Relaxed structures from a DFT study of these cases:
- the reaction NH2* + BuSH → SBu* + NH3 (BuSH = butanethiol) on amorphous Si3N4 with 4.3 NH2 and 4.3 NH per nm²
- the reaction BuSH → SBu* + H* (by S-H scission, opening one of the surface's Si-N bonds; BuSH = butanethiol) on amorphous Si3N4 with 4.3 NH2 and 4.3 NH per nm²
- butanethiol adsorbed on amorphous Si3N4 with 4.3 NH2 and 4.3 NH per nm²

They can include metastable forms and reference structures, such as a clean host or a free molecule. Learned potentials proposed many of the starting structures, and made any amorphous part.

A slab (C4H38N46SSi31), relaxed in r2SCAN+rVV10 with the first 39 atoms held:
120
Lattice="10.7284 0 0 0.5929 10.8538 0 0 0 30" pbc="T T F"
H 2.188 4.547 6
H 5.754 2.33 6.18
H 10.494 4.26 6.169
H 3.997 7.335 6.398
H 6.981 8.052 6.418
H 3.483 2.948 6.589
H 6.258 10.457 6.727
H 5.228 4.858 6.786
Si 1.007 4.578 6.898
H 1.956 8.568 7.009
H 10.335 1.802 7.178
N 3.734 6.919 7.282
Si 5.192 1.868 7.478
N 3.711 2.662 7.536
N 8.811 6.255 7.483
H 2.967 10.382 7.474
N 5.474 0.144 7.553
H 8.732 0.884 7.606
H 11.187 8.916 7.608
N 0.959 6.191 7.706
Si 7.428 7.49 7.714
N 8.138 0.096 7.828
Si 4.791 5.75 7.882
Si 2.231 7.385 7.867
N 10.335 8.554 8.019
N 1.193 3.546 8.276
Si 10.277 6.88 8.401
N 3.258 10.443 8.433
Si 10.619 2.415 8.501
N 6.178 6.616 8.522
Si 6.696 0.455 8.708
N 6.376 2.136 8.84
Si 2.89 3.427 8.774
Si 9.291 9.658 8.783
Si 8.696 4.95 8.914
N 7.897 8.588 8.904
N 9.094 3.269 8.985
N 3.942 4.813 9.137
N 2.371 7.853 9.543
Si 2.264 0.795 9.618
N 0.543 1.142 9.562
Si 3.486 9.26 9.629
Si 7.495 3.03 9.84
N 9.801 5.962 9.786
N 7.275 4.742 9.893
N 3.078 2.264 10.002
N 4.979 8.625 9.997
Si 6.636 8.918 10.037
Si 6.422 6.201 10.216
N 7.1 10.531 10.342
N 9.643 10.532 10.31
Si 3.919 5.095 10.821
N 3.427 10.558 10.809
Si 10.524 0.273 10.894
Si 1.966 7.068 11.099
N 7.023 7.595 11.107
N 5.009 6.282 11.24
N 2.294 5.344 11.269
Si 10.035 5.745 11.447
N 7.782 2.462 11.462
Si 8.424 10.341 11.504
Si 3.656 2.448 11.627
N 4.634 3.795 11.608
Si 4.71 7.941 11.617
N 0.966 9.684 11.596
N 10.524 4.11 11.819
N 0.385 7.052 11.759
N 3.036 7.994 12.139
N 4.739 1.266 12.242
N 10.479 1.358 12.27
Si 9.425 2.774 12.278
Si 4.377 10.704 12.267
Si 1.456 4.255 12.375
Si 10.637 8.579 12.407
N 8.965 8.864 12.351
H 5.061 4.055 12.49
N 8.731 6.029 12.514
Si 7.922 7.515 12.545
Si 6.446 1.772 12.551
N 2.225 2.701 12.59
N 5.249 9.274 12.6
Si 2.143 9.371 12.825
N 7.38 0.383 12.892
Si 1.264 1.4 13.229
H 8.575 5.321 13.224
N 2.937 10.834 13.315
H 5.83 9.13 13.421
H 7.871 10.679 13.727
N 6.197 2.806 13.887
N 8.995 3.226 13.898
N 1.56 4.989 13.949
N 0.854 8.821 13.863
H 1.107 5.891 14.032
N 7.057 7.673 14.035
H 6.811 3.559 14.152
H 6.398 6.93 14.267
H 8.469 2.53 14.414
H 5.31 2.818 14.361
H 9.836 3.418 14.433
H 3.431 5.392 14.628
H 0.959 8.15 14.61
H 1.279 4.386 14.715
N 0.777 1.833 14.835
H 7.659 7.827 14.834
H 4.003 7.945 14.804
H 10.716 1.295 15.173
S 4.545 5.676 15.375
H 1.529 1.734 15.508
C 4.104 7.406 15.75
H 2.568 9.604 15.942
H 2.009 7.106 16.088
H 4.976 7.821 16.262
C 2.858 7.572 16.602
C 2.56 9.044 16.883
H 11.128 8.906 16.954
H 2.974 7.021 17.541
H 3.37 9.458 17.494
C 1.225 9.248 17.584
H 1.05 10.302 17.81
H 1.179 8.694 18.525

A slab (C4H38N46SSi31), relaxed in r2SCAN+rVV10 with the first 39 atoms held:
120
Lattice="10.7284 0 0 0.5929 10.8538 0 0 0 30" pbc="T T F"
H 2.188 4.547 6
H 5.754 2.33 6.18
H 10.494 4.26 6.169
H 3.997 7.335 6.398
H 6.981 8.052 6.418
H 3.483 2.948 6.589
H 6.258 10.457 6.727
H 5.228 4.858 6.786
Si 1.007 4.578 6.898
H 1.956 8.568 7.009
H 10.335 1.802 7.178
N 3.734 6.919 7.282
Si 5.192 1.868 7.478
N 3.711 2.662 7.536
N 8.811 6.255 7.483
H 2.967 10.382 7.474
N 5.474 0.144 7.553
H 8.732 0.884 7.606
H 11.187 8.916 7.608
N 0.959 6.191 7.706
Si 7.428 7.49 7.714
N 8.138 0.096 7.828
Si 4.791 5.75 7.882
Si 2.231 7.385 7.867
N 10.335 8.554 8.019
N 1.193 3.546 8.276
Si 10.277 6.88 8.401
N 3.258 10.443 8.433
Si 10.619 2.415 8.501
N 6.178 6.616 8.522
Si 6.696 0.455 8.708
N 6.376 2.136 8.84
Si 2.89 3.427 8.774
Si 9.291 9.658 8.783
Si 8.696 4.95 8.914
N 7.897 8.588 8.904
N 9.094 3.269 8.985
N 3.942 4.813 9.137
N 2.371 7.853 9.543
Si 2.267 0.796 9.617
N 0.546 1.139 9.556
Si 3.485 9.262 9.629
Si 7.497 3.027 9.84
N 9.79 5.974 9.782
N 7.277 4.742 9.898
N 3.084 2.261 9.998
N 4.98 8.625 9.987
Si 6.637 8.924 10.035
Si 6.422 6.2 10.217
N 7.106 10.534 10.343
N 9.654 10.531 10.307
Si 3.922 5.083 10.825
N 3.43 10.559 10.811
Si 10.536 0.271 10.895
Si 1.973 7.058 11.103
N 7.005 7.604 11.119
N 5.008 6.277 11.245
N 2.303 5.332 11.297
Si 10.026 5.747 11.436
N 7.79 2.452 11.457
Si 8.436 10.344 11.5
Si 3.652 2.447 11.629
N 4.642 3.783 11.599
Si 4.726 7.945 11.607
N 0.976 9.677 11.599
N 10.501 4.11 11.772
N 0.386 7.043 11.75
N 3.048 7.982 12.144
N 4.739 1.269 12.257
N 10.495 1.357 12.263
Si 9.439 2.759 12.268
N 8.978 8.863 12.334
Si 4.375 10.706 12.272
Si 1.414 4.229 12.369
Si 10.647 8.571 12.401
H 5.129 3.996 12.466
N 8.731 6.039 12.517
Si 7.929 7.529 12.546
Si 6.456 1.768 12.552
N 2.213 2.698 12.575
N 5.246 9.276 12.599
Si 2.147 9.357 12.833
N 7.385 0.376 12.893
H 8.512 5.317 13.192
Si 1.272 1.387 13.266
N 2.938 10.818 13.325
H 5.894 9.159 13.373
H 7.923 10.687 13.742
N 6.228 2.883 13.826
N 9.081 3.202 13.912
H 4.084 6.128 13.889
N 0.862 8.788 13.86
N 1.237 4.812 14
H 0.843 5.744 14.068
N 7.107 7.739 14.053
H 7.028 3.369 14.209
H 9.856 3.741 14.291
H 6.452 7.033 14.379
H 8.922 2.412 14.528
H 5.463 2.761 14.471
H 2.092 4.778 14.548
H 0.959 8.102 14.593
H 7.73 7.98 14.814
N 0.848 1.637 14.91
H 4.24 8.633 14.937
S 4.435 5.669 15.11
H 0.691 2.591 15.205
H 1.486 1.184 15.548
H 2.502 6.954 15.725
H 3.646 0.231 15.753
C 4.164 8.326 15.985
C 3.541 6.944 16.064
H 2.388 9.498 16.314
H 5.191 8.276 16.362
C 3.38 9.378 16.764
C 4.104 10.719 16.774
H 3.541 6.573 17.092
H 5.091 10.627 17.234
H 2.956 0.619 17.337
H 3.221 9.033 17.792

A slab (C4H38N46SSi31), relaxed in r2SCAN+rVV10 with the first 39 atoms held:
120
Lattice="10.7284 0 0 0.5929 10.8538 0 0 0 30" pbc="T T F"
H 2.188 4.547 6
H 5.754 2.33 6.18
H 10.494 4.26 6.169
H 3.997 7.335 6.398
H 6.981 8.052 6.418
H 3.483 2.948 6.589
H 6.258 10.457 6.727
H 5.228 4.858 6.786
Si 1.007 4.578 6.898
H 1.956 8.568 7.009
H 10.335 1.802 7.178
N 3.734 6.919 7.282
Si 5.192 1.868 7.478
N 3.711 2.662 7.536
N 8.811 6.255 7.483
H 2.967 10.382 7.474
N 5.474 0.144 7.553
H 8.732 0.884 7.606
H 11.187 8.916 7.608
N 0.959 6.191 7.706
Si 7.428 7.49 7.714
N 8.138 0.096 7.828
Si 4.791 5.75 7.882
Si 2.231 7.385 7.867
N 10.335 8.554 8.019
N 1.193 3.546 8.276
Si 10.277 6.88 8.401
N 3.258 10.443 8.433
Si 10.619 2.415 8.501
N 6.178 6.616 8.522
Si 6.696 0.455 8.708
N 6.376 2.136 8.84
Si 2.89 3.427 8.774
Si 9.291 9.658 8.783
Si 8.696 4.95 8.914
N 7.897 8.588 8.904
N 9.094 3.269 8.985
N 3.942 4.813 9.137
N 2.371 7.853 9.543
Si 2.261 0.795 9.614
N 0.54 1.137 9.56
Si 3.486 9.258 9.626
Si 7.496 3.029 9.838
N 9.8 5.964 9.786
N 7.275 4.741 9.892
N 3.074 2.262 10
N 4.981 8.624 9.993
Si 6.639 8.918 10.038
Si 6.424 6.199 10.216
N 7.102 10.531 10.344
N 9.645 10.524 10.314
Si 3.917 5.095 10.824
N 3.426 10.557 10.804
Si 10.525 0.27 10.896
Si 1.967 7.066 11.103
N 7.029 7.593 11.104
N 5.012 6.281 11.246
N 2.292 5.343 11.272
Si 10.038 5.742 11.445
N 7.786 2.459 11.459
Si 8.425 10.342 11.511
Si 3.649 2.451 11.626
N 4.63 3.792 11.6
Si 4.712 7.943 11.611
N 0.968 9.684 11.609
N 10.525 4.108 11.809
N 11.112 7.053 11.761
N 3.042 7.994 12.138
N 4.741 1.271 12.24
Si 4.386 10.706 12.248
N 10.478 1.356 12.268
Si 9.433 2.775 12.271
Si 1.455 4.259 12.394
Si 10.642 8.577 12.419
N 8.966 8.865 12.365
Si 6.449 1.778 12.546
H 5.082 4.018 12.481
N 8.728 6.023 12.509
Si 7.927 7.512 12.542
N 2.221 2.697 12.591
N 5.262 9.28 12.582
Si 2.151 9.364 12.83
N 7.378 0.388 12.9
Si 1.261 1.4 13.232
H 8.582 5.325 13.229
N 2.95 10.832 13.308
H 5.829 9.143 13.413
H 7.843 10.678 13.729
N 6.191 2.876 13.831
N 9.014 3.209 13.904
N 0.869 8.811 13.874
N 1.536 4.962 13.962
N 7.063 7.671 14.033
H 1.106 5.864 14.098
H 6.921 3.473 14.187
H 6.423 6.938 14.308
H 8.578 2.457 14.427
H 5.401 2.763 14.445
H 9.858 3.462 14.409
H 4.383 5.934 14.502
H 0.984 8.121 14.603
H 1.357 4.343 14.742
N 0.782 1.795 14.844
H 7.632 7.928 14.829
H 4.29 8.456 14.943
H 3.44 0.266 15.142
H 10.691 1.288 15.157
H 1.517 1.642 15.529
C 4.366 5.787 15.586
H 3.897 4.818 15.758
H 2.567 6.915 15.893
H 5.394 5.737 15.959
C 4.238 8.272 16.021
C 3.596 6.912 16.267
H 2.49 9.528 16.303
H 5.274 8.26 16.376
S 3.766 0.175 16.454
C 3.509 9.428 16.685
H 3.534 6.724 17.345
H 3.447 9.285 17.766

A slab (C4H38N46SSi31), relaxed in r2SCAN+rVV10 with the first 39 atoms held:
120
Lattice="10.7284 0 0 0.5929 10.8538 0 0 0 30" pbc="T T F"
H 2.188 4.547 6
H 5.754 2.33 6.18
H 10.494 4.26 6.169
H 3.997 7.335 6.398
H 6.981 8.052 6.418
H 3.483 2.948 6.589
H 6.258 10.457 6.727
H 5.228 4.858 6.786
Si 1.007 4.578 6.898
H 1.956 8.568 7.009
H 10.335 1.802 7.178
N 3.734 6.919 7.282
Si 5.192 1.868 7.478
N 3.711 2.662 7.536
N 8.811 6.255 7.483
H 2.967 10.382 7.474
N 5.474 0.144 7.553
H 8.732 0.884 7.606
H 11.187 8.916 7.608
N 0.959 6.191 7.706
Si 7.428 7.49 7.714
N 8.138 0.096 7.828
Si 4.791 5.75 7.882
Si 2.231 7.385 7.867
N 10.335 8.554 8.019
N 1.193 3.546 8.276
Si 10.277 6.88 8.401
N 3.258 10.443 8.433
Si 10.619 2.415 8.501
N 6.178 6.616 8.522
Si 6.696 0.455 8.708
N 6.376 2.136 8.84
Si 2.89 3.427 8.774
Si 9.291 9.658 8.783
Si 8.696 4.95 8.914
N 7.897 8.588 8.904
N 9.094 3.269 8.985
N 3.942 4.813 9.137
N 2.371 7.853 9.543
Si 2.263 0.795 9.616
N 0.541 1.14 9.561
Si 3.486 9.26 9.629
Si 7.495 3.029 9.839
N 9.801 5.963 9.788
N 7.275 4.742 9.894
N 3.078 2.262 9.998
N 4.979 8.625 10.001
Si 6.637 8.917 10.039
Si 6.423 6.201 10.217
N 7.101 10.531 10.342
N 9.645 10.527 10.312
Si 3.921 5.098 10.821
N 3.425 10.558 10.808
Si 10.524 0.271 10.895
Si 1.964 7.071 11.1
N 7.029 7.593 11.106
N 5.01 6.284 11.245
N 2.295 5.347 11.267
N 7.787 2.457 11.458
Si 10.032 5.748 11.451
Si 8.425 10.337 11.505
Si 3.659 2.448 11.621
N 4.636 3.794 11.598
Si 4.705 7.943 11.621
N 0.964 9.683 11.603
N 10.524 4.114 11.826
N 11.112 7.053 11.763
N 3.032 7.994 12.141
N 4.74 1.266 12.237
N 10.482 1.359 12.269
Si 9.427 2.773 12.276
Si 4.376 10.706 12.264
Si 1.46 4.259 12.373
Si 10.635 8.578 12.415
N 8.962 8.862 12.358
Si 6.45 1.767 12.544
H 5.101 4.026 12.469
N 8.728 6.031 12.521
N 2.228 2.705 12.58
Si 7.914 7.515 12.552
N 5.252 9.277 12.597
Si 2.143 9.372 12.83
N 7.384 0.381 12.894
Si 1.269 1.408 13.223
H 8.567 5.32 13.227
N 2.936 10.84 13.312
H 5.793 9.125 13.442
H 7.856 10.666 13.719
N 6.201 2.829 13.851
N 9 3.212 13.902
N 1.581 4.994 13.947
N 0.854 8.822 13.871
H 1.151 5.908 14.026
N 7.047 7.678 14.042
H 6.871 3.512 14.163
H 6.359 6.965 14.283
H 8.509 2.488 14.414
H 5.357 2.805 14.4
H 9.846 3.416 14.425
H 3.564 5.21 14.462
H 0.954 8.156 14.623
H 1.277 4.395 14.707
N 0.792 1.866 14.826
H 7.65 7.819 14.843
H 10.745 1.325 15.188
H 3.187 7.88 15.192
S 4.651 5.311 15.287
H 1.555 1.788 15.489
H 2.255 10.192 15.931
H 4.679 8.228 16.032
C 3.68 7.797 16.167
C 3.805 6.329 16.537
H 2.821 5.886 16.712
H 3.764 10.524 16.77
C 2.779 10.06 16.879
C 2.909 8.583 17.223
H 1.911 8.144 17.339
H 4.379 6.209 17.459
H 2.235 10.603 17.655
H 3.405 8.465 18.193

A slab (C4H38N46SSi31), relaxed in r2SCAN+rVV10 with the first 39 atoms held:
120
Lattice="10.7284 0 0 0.5929 10.8538 0 0 0 30" pbc="T T F"
H 2.188 4.547 6
H 5.754 2.33 6.18
H 10.494 4.26 6.169
H 3.997 7.335 6.398
H 6.981 8.052 6.418
H 3.483 2.948 6.589
H 6.258 10.457 6.727
H 5.228 4.858 6.786
Si 1.007 4.578 6.898
H 1.956 8.568 7.009
H 10.335 1.802 7.178
N 3.734 6.919 7.282
Si 5.192 1.868 7.478
N 3.711 2.662 7.536
N 8.811 6.255 7.483
H 2.967 10.382 7.474
N 5.474 0.144 7.553
H 8.732 0.884 7.606
H 11.187 8.916 7.608
N 0.959 6.191 7.706
Si 7.428 7.49 7.714
N 8.138 0.096 7.828
Si 4.791 5.75 7.882
Si 2.231 7.385 7.867
N 10.335 8.554 8.019
N 1.193 3.546 8.276
Si 10.277 6.88 8.401
N 3.258 10.443 8.433
Si 10.619 2.415 8.501
N 6.178 6.616 8.522
Si 6.696 0.455 8.708
N 6.376 2.136 8.84
Si 2.89 3.427 8.774
Si 9.291 9.658 8.783
Si 8.696 4.95 8.914
N 7.897 8.588 8.904
N 9.094 3.269 8.985
N 3.942 4.813 9.137
N 2.371 7.853 9.543
Si 2.262 0.795 9.615
N 0.54 1.137 9.56
Si 3.486 9.259 9.627
Si 7.495 3.029 9.838
N 9.8 5.965 9.786
N 7.275 4.741 9.893
N 3.074 2.262 10
N 4.981 8.624 9.993
Si 6.639 8.919 10.038
Si 6.424 6.199 10.216
N 7.102 10.532 10.344
N 9.645 10.524 10.314
Si 3.917 5.095 10.824
N 3.427 10.558 10.805
Si 10.525 0.27 10.895
Si 1.968 7.065 11.103
N 7.028 7.594 11.105
N 5.012 6.281 11.246
N 2.292 5.343 11.273
Si 10.038 5.742 11.445
N 7.785 2.46 11.459
Si 8.426 10.342 11.51
Si 3.649 2.45 11.627
N 4.63 3.792 11.601
Si 4.713 7.943 11.612
N 0.969 9.685 11.609
N 10.524 4.108 11.807
N 0.384 7.052 11.761
N 3.042 7.994 12.138
N 4.741 1.271 12.241
Si 4.386 10.706 12.249
N 10.478 1.356 12.267
Si 9.432 2.776 12.269
Si 1.454 4.258 12.394
Si 10.643 8.577 12.418
N 8.968 8.865 12.363
Si 6.449 1.778 12.546
H 5.083 4.018 12.481
N 8.729 6.024 12.509
Si 7.928 7.513 12.542
N 2.221 2.697 12.592
N 5.26 9.28 12.585
Si 2.151 9.363 12.831
N 7.379 0.388 12.899
Si 1.26 1.399 13.233
H 8.579 5.323 13.226
N 2.949 10.832 13.309
H 5.837 9.146 13.409
H 7.853 10.679 13.73
N 6.192 2.874 13.832
N 9.014 3.213 13.901
N 0.869 8.809 13.874
N 1.528 4.959 13.963
N 7.066 7.676 14.034
H 1.073 5.85 14.102
H 6.919 3.474 14.187
H 6.413 6.951 14.304
H 8.578 2.463 14.428
H 5.402 2.762 14.446
H 9.857 3.47 14.406
H 4.398 5.923 14.471
H 0.984 8.116 14.6
H 1.36 4.334 14.741
N 0.777 1.792 14.843
H 7.638 7.917 14.832
H 4.295 8.445 14.944
H 10.678 1.293 15.149
H 3.417 0.247 15.167
H 1.505 1.627 15.533
C 4.376 5.768 15.554
H 3.916 4.793 15.716
H 2.566 6.879 15.85
H 5.402 5.725 15.934
C 4.225 8.247 16.019
C 3.59 6.879 16.239
H 2.458 9.48 16.284
H 5.254 8.241 16.394
S 3.713 0.146 16.486
C 3.471 9.388 16.683
H 3.514 6.677 17.313
H 3.391 9.231 17.761

A slab (H28N46Si31), relaxed in r2SCAN+rVV10 with the first 39 atoms held:
105
Lattice="10.7284 0 0 0.5929 10.8538 0 0 0 30" pbc="T T F"
H 2.188 4.547 6
H 5.754 2.33 6.18
H 10.494 4.26 6.169
H 3.997 7.335 6.398
H 6.981 8.052 6.418
H 3.483 2.948 6.589
H 6.258 10.457 6.727
H 5.228 4.858 6.786
Si 1.007 4.578 6.898
H 1.956 8.568 7.009
H 10.335 1.802 7.178
N 3.734 6.919 7.282
Si 5.192 1.868 7.478
N 3.711 2.662 7.536
N 8.811 6.255 7.483
H 2.967 10.382 7.474
N 5.474 0.144 7.553
H 8.732 0.884 7.606
H 11.187 8.916 7.608
N 0.959 6.191 7.706
Si 7.428 7.49 7.714
N 8.138 0.096 7.828
Si 4.791 5.75 7.882
Si 2.231 7.385 7.867
N 10.335 8.554 8.019
N 1.193 3.546 8.276
Si 10.277 6.88 8.401
N 3.258 10.443 8.433
Si 10.619 2.415 8.501
N 6.178 6.616 8.522
Si 6.696 0.455 8.708
N 6.376 2.136 8.84
Si 2.89 3.427 8.774
Si 9.291 9.658 8.783
Si 8.696 4.95 8.914
N 7.897 8.588 8.904
N 9.094 3.269 8.985
N 3.942 4.813 9.137
N 2.371 7.853 9.543
Si 2.26 0.795 9.616
N 0.538 1.137 9.562
Si 3.485 9.261 9.629
Si 7.496 3.029 9.838
N 9.803 5.959 9.787
N 7.274 4.74 9.891
N 3.077 2.261 9.996
N 4.979 8.625 10
Si 6.638 8.916 10.04
Si 6.424 6.199 10.216
N 7.1 10.53 10.344
N 9.643 10.519 10.316
Si 3.916 5.1 10.822
N 3.425 10.559 10.807
Si 10.523 0.268 10.898
Si 1.961 7.07 11.1
N 7.04 7.587 11.096
N 5.013 6.284 11.249
N 2.29 5.348 11.265
N 7.787 2.46 11.458
Si 10.04 5.742 11.45
Si 8.422 10.338 11.511
Si 3.652 2.448 11.62
N 4.631 3.793 11.596
Si 4.697 7.945 11.616
N 0.963 9.683 11.612
N 10.531 4.112 11.833
N 11.107 7.057 11.759
N 3.031 7.994 12.142
N 4.74 1.269 12.238
N 10.478 1.355 12.27
Si 9.434 2.774 12.276
Si 4.377 10.706 12.261
Si 1.47 4.263 12.396
Si 10.634 8.577 12.423
N 8.956 8.864 12.377
Si 6.447 1.776 12.541
H 5.076 4.031 12.475
N 8.726 6.021 12.512
Si 7.919 7.507 12.541
N 2.223 2.694 12.58
N 5.262 9.277 12.585
Si 2.143 9.368 12.839
N 7.383 0.391 12.898
Si 1.268 1.398 13.224
H 8.591 5.323 13.235
N 2.943 10.831 13.316
H 5.76 9.118 13.454
H 7.848 10.674 13.721
N 6.192 2.847 13.848
N 9.001 3.201 13.908
N 0.857 8.815 13.877
N 1.621 4.982 13.954
N 7.032 7.633 14.033
H 1.315 5.938 14.058
H 6.892 3.486 14.187
H 6.39 6.88 14.25
H 8.544 2.448 14.412
H 5.341 2.814 14.383
H 9.849 3.417 14.425
H 0.962 8.15 14.628
H 1.353 4.417 14.748
N 0.783 1.83 14.832
H 7.617 7.797 14.842
H 10.74 1.271 15.175
H 1.544 1.736 15.495

A slab (H28N46Si31), relaxed in r2SCAN+rVV10 with the first 39 atoms held:
105
Lattice="10.7284 0 0 0.5929 10.8538 0 0 0 30" pbc="T T F"
H 2.188 4.547 6
H 5.754 2.33 6.18
H 10.494 4.26 6.169
H 3.997 7.335 6.398
H 6.981 8.052 6.418
H 3.483 2.948 6.589
H 6.258 10.457 6.727
H 5.228 4.858 6.786
Si 1.007 4.578 6.898
H 1.956 8.568 7.009
H 10.335 1.802 7.178
N 3.734 6.919 7.282
Si 5.192 1.868 7.478
N 3.711 2.662 7.536
N 8.811 6.255 7.483
H 2.967 10.382 7.474
N 5.474 0.144 7.553
H 8.732 0.884 7.606
H 11.187 8.916 7.608
N 0.959 6.191 7.706
Si 7.428 7.49 7.714
N 8.138 0.096 7.828
Si 4.791 5.75 7.882
Si 2.231 7.385 7.867
N 10.335 8.554 8.019
N 1.193 3.546 8.276
Si 10.277 6.88 8.401
N 3.258 10.443 8.433
Si 10.619 2.415 8.501
N 6.178 6.616 8.522
Si 6.696 0.455 8.708
N 6.376 2.136 8.84
Si 2.89 3.427 8.774
Si 9.291 9.658 8.783
Si 8.696 4.95 8.914
N 7.897 8.588 8.904
N 9.094 3.269 8.985
N 3.942 4.813 9.137
N 2.371 7.853 9.543
Si 2.262 0.796 9.616
N 0.541 1.137 9.56
Si 3.485 9.262 9.629
Si 7.499 3.027 9.84
N 9.797 5.968 9.784
N 7.277 4.74 9.897
N 3.08 2.261 9.997
N 4.979 8.625 9.998
Si 6.638 8.918 10.039
Si 6.423 6.199 10.215
N 7.103 10.531 10.344
N 9.649 10.523 10.317
Si 3.923 5.091 10.825
N 3.428 10.56 10.807
Si 10.533 0.268 10.904
Si 1.963 7.063 11.103
N 7.035 7.588 11.097
N 5.012 6.283 11.249
N 2.299 5.338 11.285
Si 10.028 5.745 11.44
N 7.796 2.451 11.458
Si 8.427 10.34 11.508
Si 3.658 2.449 11.622
N 4.644 3.788 11.594
Si 4.7 7.944 11.612
N 0.963 9.671 11.605
N 10.51 4.111 11.792
N 11.107 7.046 11.761
N 3.034 7.985 12.144
N 4.74 1.268 12.246
N 10.507 1.353 12.277
Si 9.449 2.754 12.273
Si 4.375 10.704 12.267
Si 1.428 4.239 12.369
Si 10.635 8.571 12.42
N 8.958 8.861 12.371
Si 6.455 1.771 12.543
H 5.113 4.004 12.47
N 8.734 6.031 12.523
Si 7.915 7.513 12.542
N 2.227 2.71 12.579
N 5.263 9.276 12.583
Si 2.141 9.36 12.833
N 7.39 0.387 12.901
H 8.514 5.302 13.189
Si 1.308 1.401 13.276
N 2.94 10.813 13.316
H 5.756 9.118 13.455
H 7.859 10.666 13.722
N 6.213 2.89 13.819
N 9.063 3.204 13.913
N 0.858 8.803 13.874
N 1.298 4.84 14.001
N 7.026 7.636 14.032
H 0.959 5.793 14.07
H 7.024 3.355 14.206
H 6.377 6.886 14.238
H 9.845 3.717 14.31
H 8.869 2.414 14.517
H 5.485 2.698 14.489
H 2.15 4.761 14.543
H 0.97 8.126 14.614
H 7.612 7.782 14.844
N 1.022 1.759 14.919
H 0.733 2.686 15.188
H 0.627 1.044 15.51

A slab (C4H35N45SSi31), relaxed in r2SCAN+rVV10 with the first 39 atoms held:
116
Lattice="10.7284 0 0 0.5929 10.8538 0 0 0 30" pbc="T T F"
H 2.188 4.547 6
H 5.754 2.33 6.18
H 10.494 4.26 6.169
H 3.997 7.335 6.398
H 6.981 8.052 6.418
H 3.483 2.948 6.589
H 6.258 10.457 6.727
H 5.228 4.858 6.786
Si 1.007 4.578 6.898
H 1.956 8.568 7.009
H 10.335 1.802 7.178
N 3.734 6.919 7.282
Si 5.192 1.868 7.478
N 3.711 2.662 7.536
N 8.811 6.255 7.483
H 2.967 10.382 7.474
N 5.474 0.144 7.553
H 8.732 0.884 7.606
H 11.187 8.916 7.608
N 0.959 6.191 7.706
Si 7.428 7.49 7.714
N 8.138 0.096 7.828
Si 4.791 5.75 7.882
Si 2.231 7.385 7.867
N 10.335 8.554 8.019
N 1.193 3.546 8.276
Si 10.277 6.88 8.401
N 3.258 10.443 8.433
Si 10.619 2.415 8.501
N 6.178 6.616 8.522
Si 6.696 0.455 8.708
N 6.376 2.136 8.84
Si 2.89 3.427 8.774
Si 9.291 9.658 8.783
Si 8.696 4.95 8.914
N 7.897 8.588 8.904
N 9.094 3.269 8.985
N 3.942 4.813 9.137
N 2.371 7.853 9.543
Si 2.261 0.795 9.618
N 0.539 1.135 9.56
Si 3.486 9.26 9.628
Si 7.5 3.027 9.838
N 9.793 5.972 9.783
N 7.274 4.739 9.892
N 3.07 2.265 10.007
N 4.98 8.624 9.997
Si 6.638 8.918 10.038
Si 6.424 6.197 10.215
N 7.101 10.531 10.346
N 9.645 10.52 10.317
Si 3.918 5.091 10.825
N 3.43 10.557 10.808
Si 10.527 0.266 10.899
Si 1.964 7.059 11.098
N 7.029 7.592 11.102
N 5.013 6.278 11.245
N 2.292 5.336 11.271
Si 10.033 5.742 11.437
N 7.798 2.455 11.454
Si 8.425 10.337 11.512
Si 3.643 2.448 11.637
N 4.622 3.79 11.611
Si 4.708 7.939 11.611
N 0.963 9.674 11.604
N 10.521 4.108 11.771
N 11.11 7.045 11.759
N 3.038 7.982 12.137
N 4.74 1.273 12.255
N 10.492 1.355 12.271
Si 9.449 2.772 12.268
Si 4.385 10.705 12.261
Si 1.433 4.248 12.379
Si 10.637 8.569 12.42
N 8.96 8.859 12.372
Si 6.46 1.779 12.542
H 5.107 4.007 12.478
N 8.725 6.02 12.504
Si 7.92 7.507 12.541
N 2.206 2.694 12.602
N 5.258 9.274 12.589
Si 2.146 9.351 12.823
N 7.384 0.387 12.898
H 8.558 5.318 13.214
Si 1.274 1.369 13.26
N 2.94 10.815 13.308
H 5.784 9.118 13.442
H 7.901 10.694 13.743
N 6.236 2.917 13.8
N 9.095 3.233 13.907
N 0.868 8.797 13.867
N 1.34 4.898 13.977
N 7.042 7.633 14.037
H 1.263 5.9 14.071
H 7.059 3.378 14.171
H 9.87 3.764 14.299
H 6.43 6.86 14.271
H 8.912 2.458 14.536
H 5.521 2.739 14.488
H 0.963 8.133 14.621
H 1.964 4.51 14.669
H 7.632 7.825 14.837
S 0.722 1.711 15.323
H 3.738 1.806 15.385
H 4.204 0.131 15.564
H 2.315 10.398 15.617
C 3.993 1.044 16.132
C 1.525 0.375 16.29
H 6.105 1.57 16.308
C 5.219 1.458 16.937
H 0.757 0.065 17
C 2.783 0.808 17.025
H 5.052 2.407 17.452
H 2.575 1.711 17.61
H 5.452 0.711 17.7
H 3.03 0.021 17.75
